Relaxed structures: NaPdTl2F6

In NaPdTl2F6, one Tl atom in 6 was replaced by Ge or Cd. All runs used one cell of 30 atoms, in which the atoms and the lattice relaxed.

NaPdTl2F6 (I4/mmm), relaxed in HSE06:
{"group": "I4/mmm", "cell": {"a": 6.02, "c": 8.985}, "sites": [["F", "4e", 0, 0, 0.2559], ["F", "8h", 0.2294, 0.2294, 0.5], ["Na", "2a", 0, 0, 0], ["Pd", "2b", 0, 0, 0.5], ["Tl", "4d", 0, 0.5, 0.25]]}

NaPdTl2F6 (I4/mmm), relaxed in HSE12s:
{"group": "I4/mmm", "cell": {"a": 5.984, "c": 8.931}, "sites": [["F", "4e", 0, 0, 0.2563], ["F", "8h", 0.2291, 0.2291, 0.5], ["Na", "2a", 0, 0, 0], ["Pd", "2b", 0, 0, 0.5], ["Tl", "4d", 0, 0.5, 0.25]]}

Ge substituting for Tl in NaPdTl2F6 (I4/mmm), 1 in 6, relaxed in r2SCAN (doubtful: the result may have an error that comes from the set-up or the analysis):
30
Lattice="-0.4659 6.3344 -0.1328 6.2711 -0.4812 0.0983 2.6947 3.213 -12.4718" pbc="T T T"
Na 2.431 9.379 -12.57
Pd 5.494 6.279 -12.482
F 4.177 7.737 -12.5
F 6.838 7.647 -12.212
F 5.325 6.076 -10.576
Tl 5.821 3.16 -10.311
F 3.084 3.603 -10.275
Ge 2.156 6.53 -9.967
F 7.35 7.53 -8.959
F 7.407 4.944 -8.796
F 3.397 6.751 -8.627
Pd 2.943 3.065 -8.376
Na 5.52 6.115 -8.258
F 4.441 4.231 -7.914
F 2.788 2.54 -6.493
F 5.93 6.254 -6.091
Tl 2.533 6.168 -6.01
Tl 5.96 2.774 -5.932
F 4.33 4.624 -4.433
Na 2.867 2.984 -4.247
F 1.176 4.33 -4.203
F 4.502 1.561 -4.142
Pd 5.801 5.912 -4.135
F 1.48 1.321 -3.797
Tl 2.783 6.182 -2.415
Tl 6.042 2.709 -2.241
F 5.675 5.589 -2.176
F 2.992 3.246 -1.911
F 1.464 1.703 -0.29
F 4.094 1.618 0.016

Ge substituting for Tl in NaPdTl2F6 (I4/mmm), 1 in 6, relaxed in PBEsol (doubtful: the result may have an error that comes from the set-up or the analysis):
30
Lattice="-0.5208 6.2358 -0.1881 6.3754 -0.5208 0.118 2.6819 3.2487 -12.423" pbc="T T T"
Na 2.376 9.342 -12.551
Pd 5.494 6.284 -12.444
F 6.772 4.833 -12.287
F 6.841 7.632 -12.085
F 5.155 6.137 -10.562
Tl 5.842 3.092 -10.211
F 2.979 3.926 -10.194
Ge 2.207 6.323 -9.995
F 7.429 7.509 -9.043
F 7.384 4.864 -8.797
F 3.361 6.584 -8.578
Pd 2.987 3.09 -8.388
Na 5.567 6.099 -8.255
F 4.516 4.175 -7.863
F 2.942 2.39 -6.562
F 6.032 6.2 -6.067
Tl 2.439 6.03 -6.048
Tl 5.952 2.751 -5.896
F 4.301 4.62 -4.509
Na 2.864 2.918 -4.269
F 1.135 4.226 -4.175
F 4.552 1.543 -4.144
Pd 5.841 5.792 -4.14
F 1.541 1.214 -3.706
Tl 2.839 6.078 -2.451
Tl 6.113 2.593 -2.239
F 5.657 5.407 -2.207
F 3.162 3.18 -1.901
F 1.473 1.699 -0.392
F 1.503 4.497 -0.152
